Relaxed point defects in CaB2C4 (Amm2)

Each is one defect in a periodic cell, named by the atoms that it adds and removes. Nearby atoms may have rearranged, and its site needn't be the most stable one. Unless it was free, the lattice is the bulk crystal's, which may come from another functional.

Ca in place of one B atom (B23C48Ca13, charge +3), loosely relaxed in r2SCAN+rVV10:
84
Lattice="-4.3672 0 9.1138 -4.3672 7.9189 -4.5569 -4.3672 -7.9189 -4.5569" pbc="T T T"
C -6.76 -0.159 -6.262
C -6.564 -2.688 -6.104
C -6.345 2.792 -6.106
C -6.577 -3.939 -5.345
B -6.542 -1.318 -5.344
C -6.557 3.96 -5.326
Ca -8.738 0.029 -4.527
C -6.577 -3.947 -3.888
C -6.608 4.002 -3.877
C -6.532 -1.261 -3.814
C -6.567 1.296 -3.68
B -6.604 -5.271 -3.088
B -6.53 -2.633 -3.087
C -10.925 0.025 -3.074
C -6.532 0.016 -3.116
B -6.609 2.679 -3.112
B -6.589 5.325 -3.084
Ca -4.38 -1.183 -2.499
Ca -4.344 -4.445 -2.215
Ca -8.743 -3.91 -2.166
Ca -4.398 3.988 -2.208
C -10.952 0.022 -1.619
C -6.508 0.033 -1.599
C -2.268 0.023 -1.608
C -6.612 -5.205 -1.523
C -6.441 -2.686 -1.528
C -2.304 -2.681 -1.534
C -6.596 2.714 -1.528
C -2.223 2.717 -1.531
C -6.581 5.247 -1.53
B -6.585 -6.568 -0.805
C -6.525 -3.946 -0.785
B -10.943 -1.307 -0.827
B -6.522 -1.316 -0.796
B -2.255 -1.306 -0.778
B -10.945 1.353 -0.82
B -6.577 1.357 -0.808
B -2.227 1.356 -0.799
C -6.582 3.986 -0.803
B -6.562 6.607 -0.812
Ca -8.769 -0.025 -0.12
Ca -4.405 0.219 0.556
C -6.567 -6.635 0.75
C -6.556 -3.94 0.671
C -10.955 -1.267 0.734
C -10.924 1.281 0.735
C -6.553 3.984 0.659
C -6.544 6.68 0.746
C -6.622 -1.238 0.758
C -2.186 -1.232 0.763
C -6.687 1.291 0.751
C -2.14 1.288 0.759
B -6.574 -5.273 1.468
B -10.954 -2.615 1.457
B -6.593 -2.611 1.474
C -10.986 0.029 1.473
C -6.685 0.025 1.489
C -2.127 0.025 1.5
B -10.8 2.605 1.487
B -6.62 2.66 1.463
B -6.507 5.319 1.456
Ca -8.76 -3.955 2.306
Ca -4.414 -3.907 2.34
Ca -8.708 4.262 2.251
C -6.589 0.025 2.945
C -6.575 -5.204 3.029
C -6.617 -2.68 3.041
C -2.187 0.023 2.952
C -6.608 2.719 3.024
C -6.534 5.244 3.026
B -6.644 -1.309 3.748
B -6.501 1.356 3.744
C -6.58 -3.953 3.774
Ca -8.958 0.872 3.789
C -6.584 3.984 3.765
Ca -4.387 -0.007 4.648
C -6.525 -3.951 5.238
C -6.591 3.971 5.219
C -6.615 -1.246 5.302
C -6.586 1.283 5.297
B -6.599 -2.629 6.024
C -6.612 0.028 6.032
B -6.59 2.645 6.024
Ca -4.394 0 9.07

Ca in place of one B atom (B23C48Ca13, charge -1), relaxed in r2SCAN+rVV10:
84
Lattice="-4.3672 0 9.1138 -4.3672 7.9189 -4.5569 -4.3672 -7.9189 -4.5569" pbc="T T T"
C -6.566 -2.704 -6.109
C -6.979 2.824 -6.1
C -6.59 -3.954 -5.369
B -6.407 -1.343 -5.407
Ca -8.166 0.856 -5.389
C -6.706 4.005 -5.373
Ca -4.401 0.196 -4.568
C -6.594 -3.953 -3.909
C -6.627 4.007 -3.896
C -6.547 -1.251 -3.848
C -6.408 1.283 -3.745
B -6.489 -5.277 -3.108
B -6.662 -2.619 -3.124
C -10.907 0.024 -3.088
C -6.506 0.033 -3.094
B -6.544 2.663 -3.123
B -6.562 5.325 -3.1
Ca -8.734 -0.974 -2.428
Ca -4.427 -3.658 -2.333
Ca -4.391 4.018 -2.269
Ca -8.731 3.953 -2.225
C -2.157 -2.644 -1.55
C -10.952 0.014 -1.62
C -6.559 0.015 -1.606
C -2.148 0.028 -1.635
C -2.211 2.709 -1.553
C -6.479 -5.207 -1.542
C -6.712 -2.68 -1.545
C -6.543 2.715 -1.542
C -6.522 5.25 -1.537
B -6.493 -6.576 -0.819
C -6.591 -3.947 -0.805
B -10.953 -1.327 -0.809
B -6.589 -1.315 -0.8
B -2.136 -1.301 -0.829
B -10.922 1.342 -0.8
B -6.541 1.346 -0.816
B -2.174 1.356 -0.834
C -6.558 3.978 -0.807
B -6.438 6.616 -0.82
Ca -4.308 -0.004 -0.065
C -6.496 -6.639 0.735
C -6.577 -3.944 0.654
C -11.069 -1.281 0.733
C -6.44 -1.25 0.744
C -2.16 -1.228 0.733
C -6.423 1.276 0.737
C -2.148 1.285 0.729
C -6.607 3.965 0.652
C -6.496 6.67 0.735
C -11.013 1.272 0.763
Ca -8.711 0.12 0.939
B -10.954 -2.636 1.438
B -6.602 2.63 1.445
B -6.549 -5.279 1.459
B -6.537 -2.614 1.459
C -10.982 -0.017 1.49
C -6.355 0.011 1.472
C -2.139 0.023 1.472
B -11.052 2.65 1.489
B -6.553 5.289 1.45
Ca -8.743 -3.936 2.318
Ca -4.378 3.59 2.302
Ca -8.828 3.894 2.441
C -10.392 -0.133 2.808
C -6.441 0.013 2.927
C -2.106 0.026 2.933
C -6.557 -5.21 3.026
C -6.544 -2.684 3.019
C -6.589 2.698 3.008
C -6.501 5.223 3.011
B -6.531 -1.313 3.729
B -6.489 1.341 3.726
C -6.549 3.959 3.743
C -6.551 -3.946 3.762
Ca -4.313 -0.062 4.598
C -6.541 -3.942 5.225
C -6.562 3.96 5.2
C -6.547 -1.236 5.284
C -6.491 1.279 5.281
B -6.527 -2.593 6.007
C -6.52 0.022 6.021
B -6.551 2.636 6.001
Ca -4.373 0.029 9.042

Ca in place of one B atom (B23C48Ca13, charge -3), loosely relaxed in r2SCAN+rVV10:
84
Lattice="-4.3672 0 9.1138 -4.3672 7.9189 -4.5569 -4.3672 -7.9189 -4.5569" pbc="T T T"
C -6.112 -0.142 -6.31
C -6.58 -2.713 -6.091
C -6.356 2.759 -6.099
Ca -8.165 1.085 -5.75
C -6.575 -3.969 -5.352
B -6.432 -1.34 -5.374
C -6.522 3.979 -5.373
Ca -4.844 1.063 -4.748
C -6.515 -3.966 -3.896
C -6.582 3.943 -3.889
C -6.508 -1.253 -3.811
C -7.028 1.198 -3.65
B -6.421 -5.297 -3.101
B -6.57 -2.619 -3.109
C -11.04 0.002 -3.095
B -6.69 2.597 -3.076
B -6.574 5.279 -3.095
C -6.509 0.009 -3.032
Ca -8.734 -0.535 -2.601
Ca -4.321 -3.667 -2.401
Ca -8.767 3.89 -2.17
Ca -4.405 4.02 -2.208
C -11.05 -0.004 -1.631
C -6.34 -0.014 -1.586
C -2.182 0.005 -1.633
C -6.369 -5.233 -1.536
C -6.547 -2.698 -1.533
C -2.157 -2.664 -1.542
C -6.541 2.69 -1.513
C -2.233 2.687 -1.542
C -6.573 5.225 -1.53
B -6.52 -6.601 -0.812
C -6.464 -3.958 -0.801
B -10.966 -1.345 -0.827
B -6.454 -1.335 -0.792
B -2.155 -1.316 -0.824
B -10.952 1.32 -0.808
B -6.484 1.316 -0.79
B -2.174 1.332 -0.826
C -6.54 3.958 -0.789
B -6.507 6.595 -0.812
Ca -4.277 -0.002 0.017
C -6.601 -6.662 0.736
C -6.552 -3.964 0.659
C -11.095 -1.316 0.712
C -2.141 -1.27 0.739
C -2.101 1.259 0.737
C -6.502 3.954 0.665
C -6.57 6.652 0.738
C -6.407 -1.271 0.759
C -10.977 1.244 0.751
C -6.406 1.257 0.756
Ca -8.695 -0.027 0.992
B -10.977 -2.652 1.449
B -6.604 -5.298 1.456
B -6.542 -2.632 1.464
C -10.989 -0.059 1.474
C -6.355 -0.009 1.49
C -2.112 -0.009 1.48
B -10.848 2.627 1.472
B -6.51 2.619 1.461
B -6.477 5.285 1.454
Ca -8.782 -3.962 2.327
Ca -8.695 4.09 2.292
Ca -4.288 3.74 2.402
C -6.511 -0.004 2.936
C -2.14 0.001 2.936
C -6.613 -5.229 3.021
C -6.6 -2.695 3.02
C -6.556 2.685 3.018
C -6.459 5.211 3.015
C -6.6 -3.96 3.749
B -6.634 -1.324 3.739
B -6.563 1.317 3.736
C -6.534 3.95 3.747
Ca -4.411 -0.049 4.612
C -6.521 -3.954 5.209
C -6.578 3.942 5.209
C -6.614 -1.257 5.286
C -6.634 1.253 5.289
B -6.492 -2.611 5.997
C -6.647 -0.005 6.015
B -6.606 2.613 6.01
Ca -4.374 -0.01 9.021

Ca in place of one B atom (B23C48Ca13, charge +2, atomic moments summing to 0.6 μB), loosely relaxed in r2SCAN+rVV10:
84
Lattice="-4.3672 0 9.1138 -4.3672 7.9189 -4.5569 -4.3672 -7.9189 -4.5569" pbc="T T T"
C -6.751 -0.107 -6.234
C -6.289 2.825 -6.161
C -6.567 -2.676 -6.086
C -6.522 3.982 -5.354
C -6.572 -3.938 -5.343
B -6.562 -1.311 -5.33
Ca -8.732 0.029 -4.532
C -6.566 -3.958 -3.884
C -6.571 3.98 -3.9
C -6.563 -1.274 -3.791
C -6.584 1.238 -3.671
B -6.591 -5.283 -3.088
B -6.53 -2.648 -3.079
C -10.934 0.018 -3.077
C -6.558 -0.008 -3.053
B -6.587 2.653 -3.113
B -6.586 5.306 -3.094
Ca -4.392 -1.184 -2.527
Ca -4.317 -4.459 -2.194
Ca -8.733 -3.922 -2.163
Ca -4.398 3.99 -2.201
C -10.952 0.018 -1.62
C -6.511 0.002 -1.566
C -2.275 0.029 -1.61
C -6.596 -5.216 -1.524
C -6.432 -2.698 -1.518
C -2.302 -2.671 -1.543
C -6.591 2.703 -1.533
C -2.222 2.72 -1.528
C -6.588 5.234 -1.535
B -6.587 -6.58 -0.808
C -6.514 -3.957 -0.783
B -10.934 -1.31 -0.82
B -6.505 -1.33 -0.772
B -2.277 -1.3 -0.793
B -6.576 1.348 -0.798
B -10.945 1.353 -0.824
B -2.228 1.358 -0.805
C -6.581 3.973 -0.799
B -6.569 6.597 -0.815
Ca -8.771 -0.014 -0.084
Ca -0.023 0.002 -0.018
Ca -4.409 0.196 0.516
C -6.576 -6.642 0.747
C -6.556 -3.945 0.672
C -10.95 -1.251 0.741
C -10.921 1.286 0.732
C -6.535 3.978 0.661
C -6.551 6.672 0.745
C -6.619 -1.245 0.77
C -2.192 -1.244 0.753
C -6.676 1.289 0.757
C -2.143 1.278 0.754
B -10.781 2.635 1.443
B -6.582 -5.278 1.464
B -10.954 -2.603 1.469
B -6.591 -2.613 1.476
C -10.982 0.035 1.482
C -6.685 0.024 1.496
C -2.136 0.013 1.493
B -6.614 2.656 1.47
B -6.487 5.314 1.457
Ca -8.703 4.267 2.224
Ca -8.767 -3.935 2.316
Ca -4.409 -3.935 2.313
C -2.195 0.011 2.946
C -6.58 -5.202 3.023
C -6.614 -2.673 3.033
C -6.615 0.029 2.951
C -6.61 2.725 3.029
C -6.518 5.244 3.028
B -6.652 -1.301 3.747
B -6.535 1.358 3.746
C -6.581 -3.941 3.757
Ca -9.042 1.02 3.799
C -6.582 3.986 3.772
Ca -4.395 0.008 4.637
C -6.531 -3.94 5.213
C -6.594 3.984 5.228
C -6.61 -1.239 5.299
C -6.594 1.29 5.299
B -6.609 -2.619 6.011
C -6.616 0.035 6.028
B -6.597 2.651 6.025

Ca in place of one B atom (B23C48Ca13, charge -2, atomic moments summing to 0.7 μB), loosely relaxed in r2SCAN+rVV10:
84
Lattice="-4.3672 0 9.1138 -4.3672 7.9189 -4.5569 -4.3672 -7.9189 -4.5569" pbc="T T T"
C -6.161 -0.124 -6.32
C -6.56 -2.693 -6.092
C -6.432 2.737 -6.125
Ca -8.25 1.041 -5.744
C -6.563 -3.952 -5.35
B -6.452 -1.319 -5.357
C -6.5 3.948 -5.364
Ca -4.764 0.862 -4.64
C -6.511 -3.957 -3.895
C -6.545 3.933 -3.887
C -6.518 -1.243 -3.803
C -7.02 1.207 -3.663
B -6.424 -5.292 -3.101
B -6.555 -2.612 -3.104
C -11.061 0.001 -3.097
B -6.66 2.591 -3.076
B -6.557 5.275 -3.099
C -6.522 0.019 -3.022
Ca -8.746 -0.472 -2.582
Ca -4.319 -3.668 -2.366
Ca -8.754 3.896 -2.208
Ca -4.389 4.025 -2.202
C -11.061 -0.005 -1.638
C -6.341 -0.006 -1.583
C -2.199 0.001 -1.628
C -6.386 -5.229 -1.537
C -6.543 -2.693 -1.53
C -2.124 -2.689 -1.544
C -6.536 2.69 -1.514
C -2.219 2.699 -1.538
C -6.566 5.222 -1.535
B -6.543 -6.599 -0.817
C -6.472 -3.955 -0.8
B -10.948 -1.34 -0.831
B -6.449 -1.33 -0.788
B -2.168 -1.332 -0.824
B -10.969 1.322 -0.821
B -6.484 1.321 -0.785
B -2.165 1.337 -0.825
C -6.536 3.957 -0.79
B -6.517 6.593 -0.819
Ca -4.277 0.008 0.027
C -6.623 -6.661 0.73
C -6.545 -3.963 0.659
C -11.047 -1.301 0.71
C -2.142 -1.273 0.737
C -11.014 1.254 0.732
C -2.093 1.261 0.736
C -6.49 3.954 0.664
C -6.583 6.653 0.732
C -6.408 -1.268 0.762
C -6.405 1.258 0.761
Ca -8.692 -0.004 0.987
B -10.947 -2.64 1.448
B -6.6 -5.299 1.452
B -6.534 -2.631 1.464
C -11.007 -0.035 1.454
C -6.358 -0.007 1.495
C -2.116 -0.008 1.476
B -10.876 2.622 1.454
B -6.495 2.62 1.464
B -6.491 5.288 1.451
Ca -8.761 -3.957 2.333
Ca -8.689 4.039 2.27
Ca -4.292 3.775 2.395
C -6.533 -0.001 2.94
C -2.162 0.001 2.932
C -6.599 -5.227 3.015
C -6.578 -2.695 3.02
C -6.54 2.691 3.021
C -6.472 5.214 3.011
C -6.576 -3.961 3.747
B -6.643 -1.326 3.74
B -6.564 1.324 3.738
C -6.53 3.956 3.751
Ca -4.419 -0.055 4.574
C -6.514 -3.954 5.207
C -6.57 3.95 5.213
C -6.628 -1.255 5.29
C -6.622 1.26 5.293
B -6.496 -2.612 6.002
C -6.647 -0.002 6.024
B -6.596 2.621 6.016
Ca -4.383 -0.035 8.999

Ca in place of one C atom (B24C47Ca13, charge +2), loosely relaxed in r2SCAN+rVV10:
84
Lattice="-4.3672 0 9.1138 -4.3672 7.9189 -4.5569 -4.3672 -7.9189 -4.5569" pbc="T T T"
Ca -8.701 -1.002 -6.573
C -6.62 -2.671 -6.085
C -6.57 2.671 -6.093
C -6.563 -3.961 -5.331
B -6.634 1.417 -5.269
C -6.54 3.955 -5.341
B -6.508 -1.446 -5.219
C -6.561 -3.954 -3.882
C -6.541 3.953 -3.889
C -6.437 -1.23 -3.758
C -6.444 1.236 -3.79
Ca -8.676 0.216 -3.218
B -6.546 -5.289 -3.078
B -6.53 -2.638 -3.076
C -11.043 0.008 -3.067
B -6.585 2.632 -3.094
B -6.449 5.285 -3.087
C -6.335 0.004 -3.024
Ca -8.733 -3.979 -2.213
Ca -4.365 -3.985 -2.185
Ca -4.359 3.579 -2.234
C -10.877 0.008 -1.603
C -6.474 0.004 -1.581
C -2.227 0.004 -1.611
C -6.541 -5.222 -1.519
C -6.551 -2.688 -1.519
C -2.169 -2.704 -1.528
C -6.599 2.688 -1.524
C -2.134 2.707 -1.524
C -6.442 5.223 -1.523
B -6.538 -6.587 -0.795
C -6.554 -3.955 -0.786
B -10.93 -1.329 -0.813
B -6.544 -1.327 -0.788
B -2.143 -1.336 -0.811
B -10.831 1.35 -0.818
B -6.564 1.328 -0.785
B -2.222 1.342 -0.806
C -6.523 3.951 -0.788
B -6.585 6.595 -0.788
Ca -4.346 -0.062 0.128
Ca -8.737 -0.05 0.391
C -6.544 -3.949 0.673
C -2.039 -1.257 0.747
C -2.161 1.274 0.75
C -6.538 3.961 0.671
C -6.622 -6.646 0.761
C -6.534 -1.26 0.77
C -11.05 -1.242 0.775
C -10.936 1.271 0.768
C -6.537 1.265 0.771
C -6.62 6.663 0.762
C -11.028 0.027 1.418
B -6.548 -5.278 1.474
B -11.005 -2.632 1.462
B -6.544 -2.623 1.479
C -6.51 0.005 1.502
C -2.134 0.012 1.484
B -10.917 2.642 1.459
B -6.55 2.633 1.476
B -6.548 5.297 1.471
Ca -8.729 -3.882 2.343
Ca -8.727 3.978 2.33
Ca -4.346 -3.822 2.366
C -6.511 -5.208 3.037
C -6.548 -2.69 3.044
C -6.528 0.01 2.961
C -2.224 0.005 2.951
C -6.55 2.71 3.039
C -6.545 5.228 3.039
C -6.537 -3.951 3.774
B -6.533 -1.324 3.756
B -6.536 1.347 3.752
C -6.553 3.968 3.773
Ca -8.729 -7.686 4.153
Ca -4.389 0.044 4.529
Ca -8.669 0.017 4.57
C -6.543 -3.958 5.237
C -6.561 3.971 5.235
C -6.529 -1.258 5.318
C -6.524 1.277 5.316
B -6.552 -2.622 6.03
C -6.543 0.006 6.049
B -6.484 2.635 6.027

Ca in place of one C atom (B24C47Ca13, charge +4), loosely relaxed in r2SCAN+rVV10:
84
Lattice="-4.3672 0 9.1138 -4.3672 7.9189 -4.5569 -4.3672 -7.9189 -4.5569" pbc="T T T"
Ca -8.705 1.26 -6.875
C -6.544 -2.703 -6.063
C -6.596 -0.02 -6.134
C -6.603 2.676 -6.104
C -6.534 -3.973 -5.325
B -6.53 -1.368 -5.313
B -6.556 1.312 -5.319
C -6.545 3.961 -5.34
C -6.556 -3.96 -3.87
Ca -8.715 -0.249 -3.892
C -6.543 3.948 -3.888
C -6.436 -1.269 -3.769
C -6.488 1.255 -3.789
B -6.473 -5.279 -3.078
B -6.607 -2.631 -3.069
B -6.536 2.625 -3.076
B -6.531 5.284 -3.077
C -11.001 0.002 -3.043
C -6.432 -0.003 -3.036
Ca -8.706 3.99 -2.259
Ca -4.376 -3.426 -2.198
Ca -4.364 3.925 -2.182
C -10.867 0 -1.557
C -6.542 0.003 -1.591
C -2.267 -0.007 -1.602
C -6.419 -5.217 -1.51
C -6.638 -2.694 -1.505
C -2.109 -2.699 -1.519
C -6.559 2.701 -1.515
C -2.16 2.694 -1.508
C -6.532 5.22 -1.512
B -10.946 1.377 -0.957
B -6.487 -6.596 -0.773
C -6.529 -3.954 -0.771
B -10.819 -1.358 -0.795
B -6.6 -1.325 -0.79
B -2.282 -1.342 -0.801
B -6.565 1.343 -0.798
B -2.159 1.327 -0.8
C -6.554 3.961 -0.771
B -6.517 6.58 -0.782
Ca -4.37 0.095 0.12
Ca -8.759 0.106 0.206
C -6.534 -3.954 0.685
C -6.539 3.96 0.687
C -6.571 -6.664 0.779
C -10.917 -1.275 0.771
C -6.579 -1.252 0.766
C -2.192 -1.274 0.755
C -2.062 1.249 0.752
C -6.56 1.269 0.772
C -6.631 6.655 0.788
B -6.532 -5.294 1.466
B -10.916 -2.669 1.507
B -6.553 -2.616 1.468
C -6.556 0.008 1.511
C -2.108 -0.021 1.491
B -6.537 2.631 1.482
B -10.944 2.763 1.499
B -6.553 5.287 1.488
C -11.009 -0.171 1.584
Ca -8.727 -3.981 2.322
Ca -8.684 3.899 2.354
Ca -4.347 3.859 2.375
C -6.529 -5.183 3.047
C -6.533 -2.684 3.035
C -6.544 0.009 2.964
C -2.089 -0.012 2.973
C -6.533 2.703 3.054
C -6.516 5.223 3.054
C -6.521 -3.914 3.76
B -6.535 -1.323 3.759
B -6.528 1.339 3.765
C -6.53 3.952 3.795
Ca -8.761 7.536 4.081
Ca -4.357 0.01 4.489
Ca -8.681 0.036 4.578
C -6.503 -3.94 5.209
C -6.541 3.95 5.247
C -6.513 -1.259 5.312
C -6.518 1.261 5.323
B -6.453 -2.612 6.044
B -6.54 2.619 6.048
C -6.544 0.001 6.058

Ca in place of one C atom (B24C47Ca13, charge +6), loosely relaxed in r2SCAN+rVV10:
84
Lattice="-4.3672 0 9.1138 -4.3672 7.9189 -4.5569 -4.3672 -7.9189 -4.5569" pbc="T T T"
Ca -8.639 -0.915 -6.352
C -6.591 -2.766 -6.091
C -6.546 2.732 -6.102
C -6.532 -4.056 -5.342
C -6.517 4.024 -5.346
B -6.555 1.708 -5.082
B -6.479 -1.795 -5.01
C -6.549 -4.006 -3.892
C -6.497 3.992 -3.892
C -6.51 -1.217 -3.736
C -6.45 1.224 -3.744
B -6.522 -5.316 -3.076
B -6.558 -2.679 -3.098
C -10.989 -0.012 -3.095
B -6.584 2.685 -3.096
B -6.363 5.302 -3.084
C -6.473 -0.004 -2.992
Ca -8.77 0.991 -2.847
Ca -4.371 -3.937 -2.194
Ca -4.356 3.561 -2.195
C -10.852 -0.004 -1.61
C -6.567 -0.004 -1.574
C -2.277 -0.012 -1.617
C -6.516 -5.234 -1.52
C -6.558 -2.701 -1.535
C -2.164 -2.679 -1.536
C -2.121 2.649 -1.538
C -6.658 2.695 -1.531
C -6.379 5.225 -1.519
B -10.92 -1.356 -0.898
B -10.801 1.343 -0.882
B -6.532 -6.595 -0.802
C -6.545 -3.975 -0.8
B -6.541 -1.358 -0.796
B -2.162 -1.33 -0.811
B -6.613 1.341 -0.78
B -2.239 1.311 -0.809
C -6.522 3.966 -0.786
B -6.557 6.59 -0.789
Ca -4.332 -0.033 0.111
Ca -8.706 -0.2 0.355
C -6.547 -3.955 0.663
C -2.013 -1.255 0.746
C -2.148 1.253 0.745
C -6.541 3.952 0.669
C -6.637 -6.658 0.751
C -11.097 -1.287 0.769
C -6.496 -1.277 0.758
C -10.952 1.273 0.763
C -6.555 1.261 0.76
C -6.597 6.655 0.755
C -11.076 0.002 1.128
B -6.541 -5.285 1.449
B -10.986 -2.681 1.466
B -6.567 -2.634 1.463
C -6.512 -0.004 1.496
C -2.101 0.004 1.484
B -6.567 2.624 1.469
B -10.917 2.658 1.459
B -6.528 5.298 1.456
Ca -8.696 -3.994 2.327
Ca -4.366 3.896 2.322
Ca -8.705 4.009 2.297
Ca -4.314 -3.555 2.368
C -6.583 -0.006 2.94
C -6.429 -5.206 3.026
C -6.581 -2.701 3.032
C -2.193 -0.002 2.953
C -6.565 2.694 3.033
C -6.524 5.196 3.039
B -6.573 -1.34 3.745
B -6.587 1.332 3.741
C -6.504 -3.949 3.765
C -6.543 3.939 3.77
Ca -4.407 0.056 4.496
Ca -8.675 -0.024 4.591
C -6.531 -3.959 5.225
C -6.535 3.942 5.231
C -6.56 -1.266 5.301
C -6.573 1.25 5.3
B -6.555 -2.622 6.016
C -6.587 -0.011 6.04
B -6.496 2.599 6.012
Ca -4.415 0.163 8.635

Ca in place of one C atom (B24C47Ca13, charge -2), relaxed in r2SCAN+rVV10:
84
Lattice="-4.3672 0 9.1138 -4.3672 7.9189 -4.5569 -4.3672 -7.9189 -4.5569" pbc="T T T"
Ca -8.49 -0.634 -6.672
C -6.639 -2.667 -6.122
C -6.182 0.084 -6.121
C -6.47 2.746 -6.037
C -6.567 -3.933 -5.365
B -6.376 -1.298 -5.399
B -6.393 1.361 -5.344
C -6.525 3.994 -5.319
C -6.49 -3.944 -3.906
C -6.56 3.985 -3.866
C -6.352 -1.249 -3.818
C -6.403 1.285 -3.783
B -6.503 -5.282 -3.099
B -6.461 -2.614 -3.101
C -11.013 -0.011 -3.057
C -6.308 0.008 -3.068
B -6.572 2.634 -3.082
B -6.512 5.313 -3.08
Ca -8.671 0.071 -3.041
Ca -8.662 -3.999 -2.275
Ca -4.372 3.786 -2.311
Ca -4.312 -4.011 -2.212
Ca -8.72 4 -2.158
C -10.909 -0.033 -1.584
C -6.496 -0.006 -1.614
C -2.295 0.02 -1.616
C -6.481 -5.222 -1.527
C -6.514 -2.696 -1.53
C -2.184 -2.664 -1.513
C -6.581 2.691 -1.522
C -2.196 2.711 -1.543
C -6.453 5.231 -1.523
B -6.482 -6.59 -0.794
C -6.513 -3.958 -0.79
B -11.101 -1.434 -0.836
B -6.625 -1.33 -0.812
B -2.243 -1.306 -0.807
B -10.858 1.286 -0.763
B -6.656 1.31 -0.81
B -2.301 1.353 -0.82
C -6.51 3.948 -0.794
B -6.498 6.596 -0.793
Ca -4.443 -0.033 0.12
C -11.699 -1.477 0.564
C -6.54 -3.966 0.68
C -6.665 -1.274 0.748
C -2.181 -1.236 0.749
C -6.672 1.24 0.744
C -2.228 1.282 0.738
C -6.5 3.943 0.66
C -6.566 -6.661 0.766
Ca -9.184 -0.231 0.8
C -11.047 1.396 0.769
C -6.552 6.652 0.756
B -11.121 -2.647 1.381
B -6.445 5.275 1.447
B -6.542 -5.303 1.487
B -6.581 -2.637 1.472
C -6.638 -0.012 1.48
C -2.207 0.02 1.482
B -6.557 2.604 1.454
B -10.871 2.659 1.523
Ca -8.755 -3.914 2.355
Ca -8.66 4.068 2.438
C -6.527 -0.018 2.94
C -2.202 0.01 2.947
C -6.556 -2.709 3.039
C -6.478 2.664 3.006
C -6.403 5.174 3.001
C -6.55 -5.232 3.067
B -6.5 -1.345 3.749
B -6.463 1.317 3.731
C -6.421 3.924 3.736
C -6.541 -3.974 3.794
Ca -4.316 -0.001 4.514
Ca -8.6 0.048 4.648
C -6.427 3.938 5.194
C -6.486 -3.933 5.253
C -6.464 -1.257 5.311
C -6.429 1.262 5.298
B -6.506 -2.609 6.044
C -6.494 0.005 6.046
B -6.456 2.625 6.009
Ca -4.391 0.185 8.644

Ca in place of one C atom (B24C47Ca13, charge -4), relaxed in r2SCAN+rVV10:
84
Lattice="-4.3672 0 9.1138 -4.3672 7.9189 -4.5569 -4.3672 -7.9189 -4.5569" pbc="T T T"
Ca -8.22 -0.039 -6.648
C -6.486 -2.683 -6.091
C -5.883 -0.008 -6.061
C -6.474 2.671 -6.091
C -6.552 -3.951 -5.361
C -6.548 3.935 -5.36
B -6.262 -1.314 -5.33
B -6.263 1.299 -5.333
Ca -4.194 -0.009 -4.334
C -6.523 -3.968 -3.894
C -6.522 3.954 -3.893
C -6.408 -1.275 -3.78
C -6.412 1.258 -3.781
B -6.548 -5.305 -3.105
B -6.5 -2.635 -3.08
C -11.018 -0.008 -3.067
B -6.509 2.618 -3.083
B -6.542 5.291 -3.105
C -6.332 -0.009 -3.044
Ca -8.684 0.007 -2.927
Ca -4.32 -4.054 -2.339
Ca -4.323 4.014 -2.337
Ca -8.671 -3.997 -2.213
Ca -8.674 3.994 -2.214
C -11.086 -0.008 -1.594
C -6.514 -0.007 -1.595
C -2.346 -0.007 -1.631
C -6.465 -5.238 -1.537
C -6.518 -2.706 -1.522
C -2.243 -2.711 -1.544
C -6.526 2.69 -1.524
C -2.243 2.696 -1.544
C -6.459 5.223 -1.537
B -6.438 -6.604 -0.809
C -6.481 -3.963 -0.798
B -11.168 -1.414 -0.81
B -6.669 -1.331 -0.803
B -2.354 -1.346 -0.831
B -6.673 1.316 -0.802
B -2.356 1.332 -0.83
B -11.166 1.397 -0.808
C -6.482 3.947 -0.799
B -6.435 6.59 -0.81
Ca -4.513 -0.008 0.133
C -6.517 -6.666 0.748
C -6.486 -3.963 0.663
C -11.661 -1.5 0.66
C -6.725 -1.267 0.748
C -2.309 -1.27 0.73
C -6.724 1.252 0.749
C -2.312 1.256 0.731
C -11.651 1.48 0.669
C -6.485 3.948 0.662
C -6.514 6.652 0.748
Ca -9.399 -0.004 0.847
B -10.984 -2.645 1.42
B -10.972 2.63 1.42
B -6.457 -5.295 1.456
B -6.571 -2.628 1.459
C -6.696 -0.008 1.482
C -2.257 -0.007 1.467
B -6.568 2.613 1.459
B -6.454 5.28 1.454
Ca -8.684 -4.034 2.451
Ca -8.68 4.022 2.452
C -6.508 -0.007 2.937
C -2.143 -0.006 2.929
C -6.438 -5.21 3.015
C -6.49 -2.689 3.014
C -6.485 2.674 3.013
C -6.436 5.194 3.013
C -6.421 -3.954 3.746
B -6.442 -1.335 3.732
B -6.44 1.32 3.733
C -6.419 3.938 3.745
Ca -4.274 -0.006 4.506
C -6.363 -3.953 5.21
C -6.366 3.939 5.21
C -6.382 -1.269 5.302
C -6.381 1.254 5.303
B -6.451 -2.634 6.015
C -6.45 -0.008 6.04
B -6.45 2.619 6.015
Ca -4.499 -0.003 8.752
